Relaxed structures from a DFT study of these cases:
- a 2-atom Co cluster on bare θ-TaN(0001), ending in Ta
- a single Co adatom on bare θ-TaN(0001), ending in Ta
- a 3-atom Co cluster on bare θ-TaN(0001), ending in Ta
- a 4-atom Co cluster on bare θ-TaN(0001), ending in Ta
- a 5-atom Co cluster on bare θ-TaN(0001), ending in Ta
- a 6-atom Co cluster on bare θ-TaN(0001), ending in Ta

They can include metastable forms and reference structures, such as a clean host or a free molecule. Learned potentials proposed many of the starting structures, and made any amorphous part.

A slab (Co3N36Ta48, net moment 0.5 μB), relaxed in PBEsol with the first 36 atoms held:
87
Lattice="10.1499 0 0 -5.0749 8.79 0 0 0 27.1" pbc="T T F"
Ta 0 0 2
Ta 5.075 0 2
Ta 2.537 1.465 2
Ta 7.612 1.465 2
Ta 0 2.93 2
Ta 5.075 2.93 2
Ta -2.538 4.395 2
Ta 2.537 4.395 2
Ta 0 5.86 2
Ta 5.075 5.86 2
Ta -2.538 7.325 2
Ta 2.537 7.325 2
N 3.383 0 3.44
N 8.458 0 3.44
N 0.846 1.465 3.44
N 5.921 1.465 3.44
N -1.692 2.93 3.44
N 3.383 2.93 3.44
N 0.846 4.395 3.44
N 5.921 4.395 3.44
N -1.692 5.86 3.44
N 3.383 5.86 3.44
N -4.229 7.325 3.44
N 0.846 7.325 3.44
Ta 0 0 4.88
Ta 5.075 0 4.88
Ta 2.537 1.465 4.88
Ta 7.612 1.465 4.88
Ta 0 2.93 4.88
Ta 5.075 2.93 4.88
Ta -2.538 4.395 4.88
Ta 2.537 4.395 4.88
Ta 0 5.86 4.88
Ta 5.075 5.86 4.88
Ta -2.538 7.325 4.88
Ta 2.537 7.325 4.88
N 3.382 0.002 6.314
N 0.845 1.465 6.315
N 5.92 1.464 6.315
N 3.383 2.93 6.315
N 8.457 2.928 6.315
N 0.847 4.392 6.315
N 5.921 4.394 6.315
N -1.695 5.859 6.315
N 3.385 5.86 6.314
N -4.229 7.325 6.315
N 0.847 7.327 6.314
N 3.383 8.789 6.315
Ta 0 5.86 7.743
Ta -0.001 0 7.756
Ta 5.074 0.003 7.757
Ta 2.537 1.466 7.758
Ta 7.612 1.464 7.758
Ta -0.001 2.928 7.758
Ta 5.075 2.93 7.757
Ta 2.54 4.394 7.757
Ta 7.61 4.393 7.758
Ta 5.075 5.86 7.758
Ta -2.54 7.327 7.757
Ta 2.54 7.326 7.757
N 0.852 4.382 9.15
N -1.707 5.859 9.15
N 3.372 0.017 9.161
N 8.46 0.001 9.162
N 0.846 1.46 9.162
N 5.921 1.468 9.162
N 3.386 2.928 9.161
N 8.448 2.912 9.163
N 5.917 4.393 9.162
N 3.404 5.859 9.161
N 0.852 7.335 9.152
N 5.917 7.326 9.161
Ta 5.064 0.005 10.64
Ta 7.598 1.441 10.627
Ta 2.526 1.488 10.629
Ta -0.01 2.923 10.642
Ta 5.074 2.928 10.612
Ta 2.548 4.402 10.64
Ta 7.611 4.384 10.642
Ta -0.001 5.858 10.592
Ta 5.101 5.862 10.629
Ta -2.537 7.338 10.64
Ta 2.547 7.318 10.64
Ta 5.074 8.789 10.612
Co 0.812 4.456 12.363
Co -1.622 5.861 12.363
Co 0.808 7.259 12.373

A slab (Co3N36Ta48, net moment 0.2 μB), relaxed in PBEsol with the first 36 atoms held:
87
Lattice="10.1499 0 0 -5.0749 8.79 0 0 0 27.1" pbc="T T F"
Ta 0 0 2
Ta 5.075 0 2
Ta 2.537 1.465 2
Ta 7.612 1.465 2
Ta 0 2.93 2
Ta 5.075 2.93 2
Ta -2.538 4.395 2
Ta 2.537 4.395 2
Ta 0 5.86 2
Ta 5.075 5.86 2
Ta -2.538 7.325 2
Ta 2.537 7.325 2
N 3.383 0 3.44
N 8.458 0 3.44
N 0.846 1.465 3.44
N 5.921 1.465 3.44
N -1.692 2.93 3.44
N 3.383 2.93 3.44
N 0.846 4.395 3.44
N 5.921 4.395 3.44
N -1.692 5.86 3.44
N 3.383 5.86 3.44
N -4.229 7.325 3.44
N 0.846 7.325 3.44
Ta 0 0 4.88
Ta 5.075 0 4.88
Ta 2.537 1.465 4.88
Ta 7.612 1.465 4.88
Ta 0 2.93 4.88
Ta 5.075 2.93 4.88
Ta -2.538 4.395 4.88
Ta 2.537 4.395 4.88
Ta 0 5.86 4.88
Ta 5.075 5.86 4.88
Ta -2.538 7.325 4.88
Ta 2.537 7.325 4.88
N 3.381 0 6.314
N 8.457 0 6.315
N 0.846 1.465 6.316
N 5.919 1.465 6.314
N 3.384 2.931 6.315
N 8.458 2.928 6.312
N 0.848 4.394 6.312
N 5.919 4.395 6.317
N -1.693 5.861 6.314
N 3.384 5.861 6.314
N -4.228 7.326 6.314
N 0.847 7.326 6.317
Ta 5.074 0.002 7.756
Ta 10.149 0 7.756
Ta 2.538 1.466 7.756
Ta 7.612 1.463 7.757
Ta 0.002 2.927 7.754
Ta 5.074 2.93 7.76
Ta 2.539 4.394 7.757
Ta 7.612 4.394 7.75
Ta 0.001 5.86 7.75
Ta 5.074 5.862 7.756
Ta -2.538 7.326 7.761
Ta 2.538 7.325 7.76
N 3.372 0.006 9.161
N 8.46 0.011 9.168
N 0.844 1.468 9.161
N 5.925 1.465 9.159
N 3.373 2.933 9.168
N 8.467 2.903 9.155
N 0.865 4.374 9.155
N 5.914 4.391 9.158
N -1.687 5.853 9.151
N 3.381 5.856 9.159
N -4.229 7.337 9.161
N 0.852 7.329 9.158
Ta -0.005 0.013 10.613
Ta 5.065 0.004 10.634
Ta 2.529 1.476 10.614
Ta 7.597 1.451 10.627
Ta 0.006 2.919 10.617
Ta 5.085 2.951 10.648
Ta -2.517 4.365 10.619
Ta 2.558 4.401 10.627
Ta 0.016 5.828 10.619
Ta 5.077 5.87 10.634
Ta 2.515 7.327 10.648
Ta -2.531 7.313 10.662
Co 6.005 4.533 12.364
Co -1.684 5.847 12.381
Co 0.684 7.321 12.364

A slab (Co3N36Ta48, net moment 3.2 μB), relaxed in PBEsol with the first 36 atoms held:
87
Lattice="10.1499 0 0 -5.0749 8.79 0 0 0 27.1" pbc="T T F"
Ta 0 0 2
Ta 5.075 0 2
Ta 2.537 1.465 2
Ta 7.612 1.465 2
Ta 0 2.93 2
Ta 5.075 2.93 2
Ta -2.538 4.395 2
Ta 2.537 4.395 2
Ta 0 5.86 2
Ta 5.075 5.86 2
Ta -2.538 7.325 2
Ta 2.537 7.325 2
N 3.383 0 3.44
N 8.458 0 3.44
N 0.846 1.465 3.44
N 5.921 1.465 3.44
N -1.692 2.93 3.44
N 3.383 2.93 3.44
N 0.846 4.395 3.44
N 5.921 4.395 3.44
N -1.692 5.86 3.44
N 3.383 5.86 3.44
N -4.229 7.325 3.44
N 0.846 7.325 3.44
Ta 0 0 4.88
Ta 5.075 0 4.88
Ta 2.537 1.465 4.88
Ta 7.612 1.465 4.88
Ta 0 2.93 4.88
Ta 5.075 2.93 4.88
Ta -2.538 4.395 4.88
Ta 2.537 4.395 4.88
Ta 0 5.86 4.88
Ta 5.075 5.86 4.88
Ta -2.538 7.325 4.88
Ta 2.537 7.325 4.88
N 8.459 0.001 6.316
N 0.845 1.465 6.313
N 5.923 1.465 6.315
N -1.691 2.929 6.316
N 3.382 2.933 6.315
N 0.846 4.396 6.316
N 5.921 4.396 6.313
N -1.693 5.86 6.316
N 3.382 5.86 6.316
N -4.229 7.324 6.316
N 0.846 7.325 6.313
N -1.693 8.788 6.315
Ta 5.075 -0.001 7.751
Ta 10.148 0 7.757
Ta 2.536 1.465 7.751
Ta 7.616 1.465 7.76
Ta -0.002 2.93 7.757
Ta 5.075 2.931 7.751
Ta -2.537 4.396 7.757
Ta 2.535 4.398 7.76
Ta 0.001 5.859 7.757
Ta 5.076 5.861 7.757
Ta -2.539 7.322 7.76
Ta 2.538 7.324 7.757
N 0.83 1.465 9.149
N 5.929 4.409 9.149
N 0.854 7.311 9.149
N 5.936 1.465 9.153
N -1.681 2.938 9.166
N 3.376 2.943 9.153
N 0.834 4.401 9.166
N -1.691 5.847 9.166
N 3.384 5.873 9.166
N 5.909 7.32 9.166
N -1.699 8.777 9.153
N 3.394 8.783 9.166
Ta 2.511 1.465 10.623
Ta 7.613 1.465 10.643
Ta 0.01 2.942 10.622
Ta 5.088 2.954 10.623
Ta 2.537 4.395 10.643
Ta 7.618 4.381 10.622
Ta -0.015 5.862 10.621
Ta 5.06 5.858 10.622
Ta -2.538 7.325 10.643
Ta 2.543 7.34 10.622
Ta -5.065 8.778 10.621
Ta 0.013 8.767 10.623
Co 3.479 0.166 12.404
Co 5.728 1.465 12.405
Co 3.48 2.763 12.405

A slab (Co3N36Ta48, net moment 9.7 μB), relaxed in r2SCAN+rVV10 with the first 36 atoms held:
87
Lattice="10.1499 0 0 -5.0749 8.79 0 0 0 27.1" pbc="T T F"
Ta 0 0 2
Ta 5.075 0 2
Ta 2.537 1.465 2
Ta 7.612 1.465 2
Ta 0 2.93 2
Ta 5.075 2.93 2
Ta -2.538 4.395 2
Ta 2.537 4.395 2
Ta 0 5.86 2
Ta 5.075 5.86 2
Ta -2.538 7.325 2
Ta 2.537 7.325 2
N 3.383 0 3.44
N 8.458 0 3.44
N 0.846 1.465 3.44
N 5.921 1.465 3.44
N -1.692 2.93 3.44
N 3.383 2.93 3.44
N 0.846 4.395 3.44
N 5.921 4.395 3.44
N -1.692 5.86 3.44
N 3.383 5.86 3.44
N -4.229 7.325 3.44
N 0.846 7.325 3.44
Ta 0 0 4.88
Ta 5.075 0 4.88
Ta 2.537 1.465 4.88
Ta 7.612 1.465 4.88
Ta 0 2.93 4.88
Ta 5.075 2.93 4.88
Ta -2.538 4.395 4.88
Ta 2.537 4.395 4.88
Ta 0 5.86 4.88
Ta 5.075 5.86 4.88
Ta -2.538 7.325 4.88
Ta 2.537 7.325 4.88
N 8.458 0 6.322
N 0.846 1.465 6.322
N 5.919 1.465 6.321
N -1.691 2.928 6.319
N 3.383 2.93 6.322
N 0.847 4.393 6.319
N 5.918 4.395 6.322
N -1.693 5.862 6.32
N 3.384 5.861 6.321
N -4.227 7.326 6.322
N 0.847 7.327 6.322
N -1.694 8.788 6.322
Ta 0.001 0 7.769
Ta 5.073 0.001 7.768
Ta 2.537 1.464 7.769
Ta 7.612 1.464 7.769
Ta 0.002 2.926 7.767
Ta 5.072 2.93 7.771
Ta 2.538 4.395 7.769
Ta 7.611 4.394 7.759
Ta 0.001 5.861 7.759
Ta 5.075 5.862 7.768
Ta -2.537 7.324 7.777
Ta 2.538 7.327 7.771
N 8.461 0.011 9.187
N 0.844 1.468 9.186
N 5.921 1.467 9.18
N 3.373 2.933 9.187
N 8.467 2.907 9.169
N 0.861 4.375 9.169
N 5.909 4.393 9.178
N -1.691 5.858 9.179
N 3.381 5.861 9.18
N -4.223 7.333 9.187
N 0.853 7.334 9.178
N -1.702 8.788 9.188
Ta -0.001 0.007 10.645
Ta 2.531 1.469 10.645
Ta 7.609 4.349 10.618
Ta 0.041 5.84 10.617
Ta 5.055 0.024 10.653
Ta 7.596 1.46 10.66
Ta 0.002 2.926 10.66
Ta 5.059 2.936 10.665
Ta 2.55 4.407 10.66
Ta 5.064 5.889 10.652
Ta -2.528 7.309 10.708
Ta 2.541 7.342 10.665
Co 6.118 4.612 12.532
Co -1.55 5.616 12.527
Co 0.56 7.262 12.533

A slab (Co3N36Ta48, net moment 0.9 μB), relaxed in RPBE with the first 36 atoms held:
87
Lattice="10.1499 0 0 -5.0749 8.79 0 0 0 27.1" pbc="T T F"
Ta 0 0 2
Ta 5.075 0 2
Ta 2.537 1.465 2
Ta 7.612 1.465 2
Ta 0 2.93 2
Ta 5.075 2.93 2
Ta -2.538 4.395 2
Ta 2.537 4.395 2
Ta 0 5.86 2
Ta 5.075 5.86 2
Ta -2.538 7.325 2
Ta 2.537 7.325 2
N 3.383 0 3.44
N 8.458 0 3.44
N 0.846 1.465 3.44
N 5.921 1.465 3.44
N -1.692 2.93 3.44
N 3.383 2.93 3.44
N 0.846 4.395 3.44
N 5.921 4.395 3.44
N -1.692 5.86 3.44
N 3.383 5.86 3.44
N -4.229 7.325 3.44
N 0.846 7.325 3.44
Ta 0 0 4.88
Ta 5.075 0 4.88
Ta 2.537 1.465 4.88
Ta 7.612 1.465 4.88
Ta 0 2.93 4.88
Ta 5.075 2.93 4.88
Ta -2.538 4.395 4.88
Ta 2.537 4.395 4.88
Ta 0 5.86 4.88
Ta 5.075 5.86 4.88
Ta -2.538 7.325 4.88
Ta 2.537 7.325 4.88
N 3.382 -0.001 6.342
N 8.457 0 6.343
N 0.845 1.465 6.343
N 5.919 1.465 6.342
N 3.383 2.93 6.343
N 8.458 2.929 6.341
N 0.847 4.395 6.341
N 5.92 4.395 6.345
N -1.692 5.86 6.344
N 3.384 5.861 6.342
N -4.228 7.326 6.342
N 0.846 7.325 6.345
Ta 0 0 7.809
Ta 5.074 0 7.812
Ta 2.537 1.465 7.809
Ta 7.612 1.464 7.812
Ta 0 2.929 7.809
Ta 5.074 2.93 7.814
Ta 2.538 4.395 7.812
Ta 7.611 4.395 7.81
Ta 0.001 5.861 7.809
Ta 5.075 5.861 7.812
Ta -2.538 7.325 7.816
Ta 2.538 7.325 7.814
N 3.372 0.004 9.244
N 8.461 0.011 9.249
N 0.843 1.469 9.246
N 5.922 1.463 9.244
N 3.372 2.933 9.249
N 8.464 2.906 9.242
N 0.863 4.378 9.242
N 5.913 4.391 9.249
N -1.689 5.855 9.243
N 3.384 5.857 9.244
N -4.227 7.337 9.244
N 0.853 7.33 9.249
Ta -0.005 0.012 10.725
Ta 5.059 0.008 10.749
Ta 7.598 1.45 10.74
Ta 2.53 1.475 10.725
Ta 0.002 2.925 10.729
Ta -2.52 4.363 10.739
Ta 2.558 4.4 10.74
Ta 0.019 5.829 10.739
Ta 5.075 5.877 10.749
Ta 5.07 2.933 10.753
Ta -2.534 7.32 10.771
Ta 2.538 7.331 10.753
Co 5.971 4.504 12.573
Co -1.675 5.831 12.606
Co 0.726 7.336 12.572

A slab (Co4N36Ta48, net moment 1.5 μB), relaxed in PBEsol with the first 36 atoms held:
88
Lattice="10.1499 0 0 -5.0749 8.79 0 0 0 27.1" pbc="T T F"
Ta 0 0 2
Ta 5.075 0 2
Ta 2.537 1.465 2
Ta 7.612 1.465 2
Ta 0 2.93 2
Ta 5.075 2.93 2
Ta -2.538 4.395 2
Ta 2.537 4.395 2
Ta 0 5.86 2
Ta 5.075 5.86 2
Ta -2.538 7.325 2
Ta 2.537 7.325 2
N 3.383 0 3.44
N 8.458 0 3.44
N 0.846 1.465 3.44
N 5.921 1.465 3.44
N -1.692 2.93 3.44
N 3.383 2.93 3.44
N 0.846 4.395 3.44
N 5.921 4.395 3.44
N -1.692 5.86 3.44
N 3.383 5.86 3.44
N -4.229 7.325 3.44
N 0.846 7.325 3.44
Ta 0 0 4.88
Ta 5.075 0 4.88
Ta 2.537 1.465 4.88
Ta 7.612 1.465 4.88
Ta 0 2.93 4.88
Ta 5.075 2.93 4.88
Ta -2.538 4.395 4.88
Ta 2.537 4.395 4.88
Ta 0 5.86 4.88
Ta 5.075 5.86 4.88
Ta -2.538 7.325 4.88
Ta 2.537 7.325 4.88
N 8.458 0 6.316
N 0.844 1.463 6.313
N 5.922 1.465 6.314
N 3.382 2.929 6.312
N 8.458 2.929 6.316
N 0.844 4.395 6.313
N 5.921 4.395 6.312
N -1.692 5.86 6.314
N 3.383 5.862 6.316
N -4.229 7.325 6.315
N 0.846 7.324 6.313
N -1.694 8.788 6.316
Ta 5.075 -0.001 7.753
Ta 10.147 0 7.76
Ta 2.536 1.464 7.752
Ta 7.614 1.464 7.761
Ta -0.003 2.928 7.756
Ta 5.075 2.931 7.75
Ta -2.536 4.396 7.756
Ta 2.536 4.397 7.751
Ta 0 5.86 7.757
Ta 5.077 5.862 7.755
Ta -2.539 7.324 7.76
Ta 2.537 7.325 7.76
N 3.375 2.932 9.142
N 5.938 4.401 9.143
N 8.467 -0.001 9.169
N 0.825 1.458 9.159
N 5.928 1.472 9.16
N -1.685 2.934 9.163
N 0.822 4.395 9.156
N -1.685 5.849 9.174
N 3.38 5.87 9.165
N -4.23 7.329 9.162
N 0.846 7.314 9.15
N -1.7 8.778 9.155
Ta 2.505 1.469 10.634
Ta 7.61 1.462 10.645
Ta -0.007 2.928 10.618
Ta 5.086 2.964 10.629
Ta -2.525 4.385 10.619
Ta 2.516 4.39 10.625
Ta -0.007 5.865 10.623
Ta 5.076 5.86 10.634
Ta -2.524 7.332 10.646
Ta 2.542 7.321 10.649
Ta 0.012 8.777 10.627
Ta 5.076 8.771 10.632
Co 3.49 0.208 12.407
Co 5.702 1.485 12.414
Co 3.471 2.866 12.41
Co 3.431 5.722 12.38

A slab (Co4N36Ta48, net moment 0.7 μB), relaxed in PBEsol with the first 36 atoms held:
88
Lattice="10.1499 0 0 -5.0749 8.79 0 0 0 27.1" pbc="T T F"
Ta 0 0 2
Ta 5.075 0 2
Ta 2.537 1.465 2
Ta 7.612 1.465 2
Ta 0 2.93 2
Ta 5.075 2.93 2
Ta -2.538 4.395 2
Ta 2.537 4.395 2
Ta 0 5.86 2
Ta 5.075 5.86 2
Ta -2.538 7.325 2
Ta 2.537 7.325 2
N 3.383 0 3.44
N 8.458 0 3.44
N 0.846 1.465 3.44
N 5.921 1.465 3.44
N -1.692 2.93 3.44
N 3.383 2.93 3.44
N 0.846 4.395 3.44
N 5.921 4.395 3.44
N -1.692 5.86 3.44
N 3.383 5.86 3.44
N -4.229 7.325 3.44
N 0.846 7.325 3.44
Ta 0 0 4.88
Ta 5.075 0 4.88
Ta 2.537 1.465 4.88
Ta 7.612 1.465 4.88
Ta 0 2.93 4.88
Ta 5.075 2.93 4.88
Ta -2.538 4.395 4.88
Ta 2.537 4.395 4.88
Ta 0 5.86 4.88
Ta 5.075 5.86 4.88
Ta -2.538 7.325 4.88
Ta 2.537 7.325 4.88
N 8.457 0.001 6.314
N 0.844 1.465 6.314
N 5.921 1.467 6.313
N -1.692 2.929 6.313
N 3.384 2.931 6.315
N 0.843 4.395 6.313
N 5.921 4.394 6.315
N -1.692 5.859 6.315
N 3.383 5.859 6.311
N -4.228 7.322 6.312
N 0.844 7.324 6.315
N -1.692 8.789 6.311
Ta 0 0 7.751
Ta 5.074 0.002 7.754
Ta 2.536 1.465 7.751
Ta 7.611 1.466 7.759
Ta -0.001 2.932 7.758
Ta 5.075 2.93 7.759
Ta -2.537 4.394 7.757
Ta 2.536 4.396 7.755
Ta -0.001 5.86 7.76
Ta 5.077 5.857 7.756
Ta -2.536 7.321 7.757
Ta 2.538 7.326 7.751
N 0.843 1.46 9.149
N 3.395 5.849 9.147
N -1.69 8.773 9.147
N 5.925 1.47 9.156
N -1.694 2.933 9.165
N 3.381 2.939 9.166
N 0.839 4.393 9.157
N 5.924 4.4 9.165
N -1.702 5.857 9.165
N -4.214 7.297 9.164
N 0.834 7.329 9.165
N 3.386 8.787 9.15
Ta 5.072 0.016 10.633
Ta 2.533 1.442 10.625
Ta 5.053 2.93 10.648
Ta 2.524 4.404 10.635
Ta 7.607 4.399 10.613
Ta 5.074 5.842 10.624
Ta 0.01 5.879 10.648
Ta -2.522 7.317 10.625
Ta 2.557 7.315 10.625
Ta -5.057 8.757 10.627
Ta 7.62 1.468 10.655
Ta -0.006 2.926 10.654
Co 8.487 0.046 12.371
Co 0.787 1.461 12.372
Co 3.239 2.917 12.369
Co 0.924 7.45 12.368

A slab (Co4N36Ta48, net moment 3 μB), relaxed in PBEsol with the first 36 atoms held:
88
Lattice="10.1499 0 0 -5.0749 8.79 0 0 0 27.1" pbc="T T F"
Ta 0 0 2
Ta 5.075 0 2
Ta 2.537 1.465 2
Ta 7.612 1.465 2
Ta 0 2.93 2
Ta 5.075 2.93 2
Ta -2.538 4.395 2
Ta 2.537 4.395 2
Ta 0 5.86 2
Ta 5.075 5.86 2
Ta -2.538 7.325 2
Ta 2.537 7.325 2
N 3.383 0 3.44
N 8.458 0 3.44
N 0.846 1.465 3.44
N 5.921 1.465 3.44
N -1.692 2.93 3.44
N 3.383 2.93 3.44
N 0.846 4.395 3.44
N 5.921 4.395 3.44
N -1.692 5.86 3.44
N 3.383 5.86 3.44
N -4.229 7.325 3.44
N 0.846 7.325 3.44
Ta 0 0 4.88
Ta 5.075 0 4.88
Ta 2.537 1.465 4.88
Ta 7.612 1.465 4.88
Ta 0 2.93 4.88
Ta 5.075 2.93 4.88
Ta -2.538 4.395 4.88
Ta 2.537 4.395 4.88
Ta 0 5.86 4.88
Ta 5.075 5.86 4.88
Ta -2.538 7.325 4.88
Ta 2.537 7.325 4.88
N 3.384 -0.001 6.314
N 0.845 1.464 6.314
N 5.919 1.466 6.313
N 3.382 2.931 6.314
N 8.457 2.929 6.314
N 0.844 4.392 6.313
N 5.92 4.395 6.314
N -1.691 5.86 6.314
N 3.381 5.862 6.319
N -4.228 7.324 6.313
N 0.848 7.324 6.319
N 3.382 8.787 6.319
Ta 5.077 0.001 7.755
Ta 2.537 1.465 7.753
Ta 7.61 1.464 7.755
Ta -0.001 2.929 7.756
Ta 5.074 2.931 7.756
Ta -2.538 4.395 7.753
Ta 2.535 4.396 7.756
Ta 0.002 5.859 7.756
Ta 5.074 5.862 7.755
Ta -2.536 7.325 7.756
Ta 2.537 7.325 7.774
Ta 5.074 8.788 7.755
N -4.205 7.324 9.15
N 3.38 0.002 9.154
N 0.849 1.465 9.154
N 5.908 1.485 9.15
N -1.693 2.933 9.154
N 3.382 2.925 9.155
N 0.833 4.373 9.152
N 5.923 4.393 9.154
N -1.696 5.857 9.155
N 3.382 5.86 9.182
N 0.846 7.324 9.182
N 3.382 8.788 9.182
Ta 5.064 0.037 10.618
Ta 2.535 1.463 10.61
Ta 7.585 1.494 10.617
Ta -0.028 2.882 10.64
Ta 5.05 2.975 10.64
Ta 2.513 4.366 10.619
Ta 7.612 4.392 10.61
Ta -0.013 5.824 10.619
Ta 5.113 5.869 10.618
Ta -2.486 7.326 10.64
Ta -5.036 8.78 10.617
Ta 2.539 7.328 10.729
Co 8.641 0.318 12.39
Co 3.56 5.555 12.391
Co 0.494 7.326 12.391
Co 2.542 7.334 13.249

A slab (Co4N36Ta48, net moment 1.5 μB), relaxed in PBEsol with the first 36 atoms held:
88
Lattice="10.1499 0 0 -5.0749 8.79 0 0 0 27.1" pbc="T T F"
Ta 0 0 2
Ta 5.075 0 2
Ta 2.537 1.465 2
Ta 7.612 1.465 2
Ta 0 2.93 2
Ta 5.075 2.93 2
Ta -2.538 4.395 2
Ta 2.537 4.395 2
Ta 0 5.86 2
Ta 5.075 5.86 2
Ta -2.538 7.325 2
Ta 2.537 7.325 2
N 3.383 0 3.44
N 8.458 0 3.44
N 0.846 1.465 3.44
N 5.921 1.465 3.44
N -1.692 2.93 3.44
N 3.383 2.93 3.44
N 0.846 4.395 3.44
N 5.921 4.395 3.44
N -1.692 5.86 3.44
N 3.383 5.86 3.44
N -4.229 7.325 3.44
N 0.846 7.325 3.44
Ta 0 0 4.88
Ta 5.075 0 4.88
Ta 2.537 1.465 4.88
Ta 7.612 1.465 4.88
Ta 0 2.93 4.88
Ta 5.075 2.93 4.88
Ta -2.538 4.395 4.88
Ta 2.537 4.395 4.88
Ta 0 5.86 4.88
Ta 5.075 5.86 4.88
Ta -2.538 7.325 4.88
Ta 2.537 7.325 4.88
N 8.458 0 6.316
N 0.844 1.463 6.312
N 5.923 1.466 6.315
N 3.382 2.93 6.313
N 8.458 2.929 6.316
N 0.844 4.395 6.313
N 5.922 4.395 6.312
N -1.692 5.86 6.314
N 3.383 5.862 6.316
N -4.228 7.325 6.315
N 0.846 7.325 6.313
N -1.693 8.788 6.316
Ta 5.075 -0.001 7.753
Ta 10.146 0 7.759
Ta 2.536 1.464 7.752
Ta 7.614 1.464 7.762
Ta -0.004 2.928 7.755
Ta 5.075 2.931 7.752
Ta -2.536 4.397 7.756
Ta 2.536 4.396 7.75
Ta 0.001 5.859 7.756
Ta 5.079 5.863 7.755
Ta -2.538 7.324 7.761
Ta 2.537 7.325 7.761
N 3.373 2.933 9.14
N 5.938 4.401 9.142
N 8.466 -0.001 9.169
N 0.823 1.459 9.157
N 5.929 1.472 9.163
N -1.684 2.936 9.163
N 0.821 4.396 9.154
N -1.683 5.85 9.173
N 3.382 5.873 9.166
N -4.229 7.333 9.161
N 0.848 7.313 9.15
N -1.699 8.777 9.156
Ta 2.5 1.473 10.634
Ta 7.607 1.458 10.647
Ta -0.009 2.929 10.617
Ta 5.082 2.968 10.636
Ta -2.522 4.383 10.62
Ta 2.51 4.39 10.621
Ta -0.007 5.866 10.621
Ta 5.078 5.862 10.633
Ta -2.516 7.339 10.649
Ta 2.545 7.319 10.648
Ta 0.016 8.776 10.627
Ta 5.08 8.768 10.63
Co 3.497 0.244 12.411
Co 5.688 1.486 12.417
Co 3.462 2.873 12.411
Co 3.467 5.668 12.393

A slab (Co4N36Ta48, net moment 1.5 μB), relaxed in PBEsol with the first 36 atoms held:
88
Lattice="10.1499 0 0 -5.0749 8.79 0 0 0 27.1" pbc="T T F"
Ta 0 0 2
Ta 5.075 0 2
Ta 2.537 1.465 2
Ta 7.612 1.465 2
Ta 0 2.93 2
Ta 5.075 2.93 2
Ta -2.538 4.395 2
Ta 2.537 4.395 2
Ta 0 5.86 2
Ta 5.075 5.86 2
Ta -2.538 7.325 2
Ta 2.537 7.325 2
N 3.383 0 3.44
N 8.458 0 3.44
N 0.846 1.465 3.44
N 5.921 1.465 3.44
N -1.692 2.93 3.44
N 3.383 2.93 3.44
N 0.846 4.395 3.44
N 5.921 4.395 3.44
N -1.692 5.86 3.44
N 3.383 5.86 3.44
N -4.229 7.325 3.44
N 0.846 7.325 3.44
Ta 0 0 4.88
Ta 5.075 0 4.88
Ta 2.537 1.465 4.88
Ta 7.612 1.465 4.88
Ta 0 2.93 4.88
Ta 5.075 2.93 4.88
Ta -2.538 4.395 4.88
Ta 2.537 4.395 4.88
Ta 0 5.86 4.88
Ta 5.075 5.86 4.88
Ta -2.538 7.325 4.88
Ta 2.537 7.325 4.88
N 3.384 0 6.313
N 0.845 1.467 6.316
N 5.922 1.466 6.313
N -1.692 2.93 6.314
N 3.382 2.932 6.312
N 0.845 4.394 6.315
N 5.92 4.396 6.316
N -1.692 5.859 6.312
N 3.383 5.86 6.316
N 0.847 7.324 6.316
N 5.92 7.323 6.315
N 3.383 8.789 6.313
Ta -0.001 0 7.754
Ta 5.077 0.001 7.75
Ta 2.537 1.467 7.752
Ta 7.611 1.465 7.756
Ta 0 2.931 7.761
Ta 5.075 2.934 7.755
Ta -2.537 4.393 7.756
Ta 2.539 4.397 7.759
Ta 0 5.855 7.755
Ta 5.073 5.859 7.762
Ta -2.537 7.324 7.752
Ta 2.537 7.325 7.761
N 3.391 0.007 9.14
N -1.695 5.842 9.142
N 8.447 0.004 9.151
N 0.838 1.477 9.156
N 5.934 1.486 9.153
N 8.445 2.928 9.173
N 3.389 2.953 9.157
N 0.852 4.39 9.16
N 5.921 4.385 9.163
N 3.378 5.853 9.169
N 0.857 7.32 9.166
N 5.923 7.314 9.163
Ta 5.083 0.026 10.62
Ta 2.562 1.493 10.633
Ta 7.62 1.469 10.621
Ta 0.001 2.905 10.649
Ta 5.078 2.938 10.617
Ta 2.516 4.401 10.63
Ta 7.595 4.388 10.62
Ta 0 5.856 10.633
Ta 5.071 5.867 10.647
Ta -2.508 7.299 10.635
Ta 2.528 7.321 10.649
Ta 5.055 8.782 10.627
Co 0.999 1.242 12.412
Co 0.63 7.351 12.393
Co -4.096 7.512 12.416
Co -1.781 8.75 12.409
